Relaxed structures: Cmcm LaRh(010) on F-43m HoAuSn(110)

6 cells of LaRh(010) on 3 of HoAuSn(110), with [001] along [1-1-2]; the film is strained by −0.8% and −3.4% in the plane and +3.5% along its normal. The learned potential PET-MAD placed the film on the substrate, for up to three pairs of terminations. DFT then relaxed up to 6 Å on each side of the interface, with the rest of the substrate held and the rest of the film rigid, and the same atoms of each slab alone.

The interface (30 Au, 30 Ho, 24 La, 24 Rh and 30 Sn atoms), relaxed in r2SCAN+rVV10:
138
Lattice="4.6936 6.6378 0 -9.3873 6.6378 0 0 0 46.08" pbc="T T F"
Sn -7.042 6.595 6.623
Sn -2.348 6.595 6.623
Sn 2.345 6.595 6.623
Au -0.001 1.532 6.807
Ho -2.35 3.34 6.83
Ho 2.344 3.34 6.83
Au -4.695 8.17 6.807
Au -0.001 8.17 6.807
Ho -2.35 9.978 6.83
Ho 0 0.022 9.15
Sn -4.694 3.345 9.157
Sn 0 3.345 9.157
Au -7.04 5.004 9.181
Au -2.346 5.004 9.181
Au 2.347 5.004 9.181
Ho -4.693 6.66 9.15
Ho 0 6.66 9.15
Sn -4.694 9.983 9.157
Au 0 1.659 11.543
Ho -2.347 3.319 11.543
Ho 2.347 3.319 11.543
Sn -7.04 6.638 11.543
Sn -2.347 6.638 11.543
Sn 2.347 6.638 11.543
Au -4.694 8.297 11.543
Au 0 8.297 11.543
Ho -2.347 9.957 11.543
Ho 0 0 13.89
Sn -4.694 3.319 13.89
Sn 0 3.319 13.89
Au -7.04 4.978 13.89
Au -2.347 4.978 13.89
Au 2.347 4.978 13.89
Ho -4.694 6.638 13.89
Ho 0 6.638 13.89
Sn -4.694 9.957 13.89
Au 0 1.659 16.237
Ho -2.347 3.319 16.237
Ho 2.347 3.319 16.237
Sn -7.04 6.638 16.237
Sn -2.347 6.638 16.237
Sn 2.347 6.638 16.237
Au -4.694 8.297 16.237
Au 0 8.297 16.237
Ho -2.347 9.957 16.237
Ho 0 0 18.584
Sn -4.694 3.319 18.584
Sn 0 3.319 18.584
Au -7.04 4.978 18.584
Au -2.347 4.978 18.584
Au 2.347 4.978 18.584
Ho -4.694 6.638 18.584
Ho 0 6.638 18.584
Sn -4.694 9.957 18.584
Au 0 1.659 20.93
Ho -2.347 3.319 20.93
Ho 2.347 3.319 20.93
Sn -7.04 6.638 20.93
Sn -2.347 6.638 20.93
Sn 2.347 6.638 20.93
Au -4.694 8.297 20.93
Au 0 8.297 20.93
Ho -2.347 9.957 20.93
Ho 0 0 23.277
Sn -4.694 3.319 23.277
Sn 0 3.319 23.277
Au -7.04 4.978 23.277
Au -2.347 4.978 23.277
Au 2.347 4.978 23.277
Ho -4.694 6.638 23.277
Ho 0 6.638 23.277
Sn -4.694 9.957 23.277
Au -4.684 8.327 25.543
Au -0.023 1.609 25.58
Ho 2.326 3.308 25.606
Sn 2.319 6.617 25.643
Sn -2.341 6.665 25.594
Au 0.018 8.33 25.6
Ho -2.33 3.369 25.679
Sn -7.093 6.613 25.668
Ho -2.322 10.016 25.731
Ho -4.743 6.658 27.803
Sn 0.058 3.312 27.868
Ho -0.101 6.619 27.897
Sn -4.739 9.84 27.913
Au 2.279 4.95 28.05
Au -2.392 5.081 28.046
Ho 4.51 6.67 28.049
Sn -4.59 3.284 28.07
Au -7.125 5.052 28.226
La -7.445 8 30.294
La -2.241 8.985 30.272
Rh -4.858 8.291 30.409
La -1.594 3.326 30.551
Rh 1.221 4.006 30.639
La -4.47 5.42 30.716
Rh -1.56 6.243 30.664
La 1.316 6.661 30.768
Rh 0.453 9.206 30.809
La -5.282 11.111 30.759
Rh -0.673 0.575 31.096
Rh -7.277 5.177 31.053
Rh 0.259 2.439 33.006
Rh -5.955 6.88 32.965
Rh -0.639 7.777 33.026
Rh -3.018 4.415 33.086
Rh -3.697 10.053 33.09
Rh 2.577 5.592 33.202
La -3.277 7.297 33.621
La -0.224 5.064 33.655
La -8.704 6.255 33.674
La -6.468 9.468 33.732
La -1.03 10.535 33.702
La 2.164 8.37 33.789
La 0.205 2.308 36.338
La -2.924 4.521 36.338
La 2.552 5.627 36.338
La -6.053 6.733 36.338
La -0.577 7.839 36.338
La -3.706 10.052 36.338
Rh -0.184 5.075 36.88
Rh -3.313 7.288 36.88
Rh 2.163 8.394 36.88
Rh -6.442 9.5 36.88
Rh -0.966 10.607 36.88
Rh -4.095 12.819 36.88
Rh -1.354 3.413 38.934
Rh -4.483 5.626 38.934
Rh 0.993 6.732 38.934
Rh -7.612 7.838 38.934
Rh -2.137 8.944 38.934
Rh -5.266 11.157 38.934
La 1.383 3.965 39.526
La -1.746 6.178 39.526
La 3.73 7.284 39.526
La -4.875 8.39 39.526
La 0.601 9.496 39.526
La -2.528 11.709 39.526

The strained slab of Cmcm LaRh(010) alone (24 La and 24 Rh atoms), relaxed in r2SCAN+rVV10:
48
Lattice="4.6936 6.6378 0 -9.3873 6.6378 0 0 0 22.4" pbc="T T F"
La -1.363 3.382 6.611
La -4.492 5.595 6.611
La 0.984 6.701 6.611
La -7.621 7.807 6.611
La -2.145 8.914 6.611
La -5.274 11.126 6.611
Rh 1.376 3.935 7.232
Rh -1.754 6.148 7.232
Rh 3.722 7.254 7.232
Rh -4.883 8.36 7.232
Rh 0.593 9.467 7.232
Rh -2.536 11.679 7.232
Rh 0.202 2.276 9.246
Rh -2.927 4.489 9.246
Rh 2.549 5.595 9.246
Rh -6.056 6.701 9.246
Rh -0.581 7.807 9.246
Rh -3.71 10.02 9.246
La -0.189 5.042 9.839
La -3.318 7.254 9.839
La 2.158 8.361 9.839
La -6.447 9.467 9.839
La -0.971 10.573 9.839
La -4.101 12.786 9.839
La 0.202 2.275 12.499
La -2.927 4.488 12.499
La 2.549 5.594 12.499
La -6.056 6.7 12.499
La -0.58 7.807 12.499
La -3.709 10.019 12.499
Rh -0.187 5.042 13.042
Rh -3.316 7.255 13.042
Rh 2.16 8.361 13.042
Rh -6.445 9.468 13.042
Rh -0.969 10.574 13.042
Rh -4.098 12.787 13.042
Rh -1.357 3.38 15.096
Rh -4.486 5.593 15.096
Rh 0.99 6.699 15.096
Rh -7.615 7.806 15.096
Rh -2.14 8.912 15.096
Rh -5.269 11.124 15.096
La 1.38 3.932 15.688
La -1.749 6.145 15.688
La 3.727 7.251 15.688
La -4.878 8.357 15.688
La 0.598 9.464 15.688
La -2.531 11.676 15.688
